Relaxed crystal structures

CaSb2Te4 (R-3m), relaxed in HSE06:
{"group": "R-3m", "cell": {"a": 4.342, "c": 45.377}, "sites": [["Ca", "3a", 0, 0, 0], ["Sb", "6c", 0, 0, 0.4195], ["Te", "6c", 0, 0, 0.1219], ["Te", "6c", 0, 0, 0.291]]}

PbSb2Te4 (R-3m), relaxed in HSE06:
{"group": "R-3m", "cell": {"a": 4.363, "c": 43.005}, "sites": [["Pb", "3a", 0, 0, 0], ["Sb", "6c", 0, 0, 0.4252], ["Te", "6c", 0, 0, 0.1296], ["Te", "6c", 0, 0, 0.2866]]}
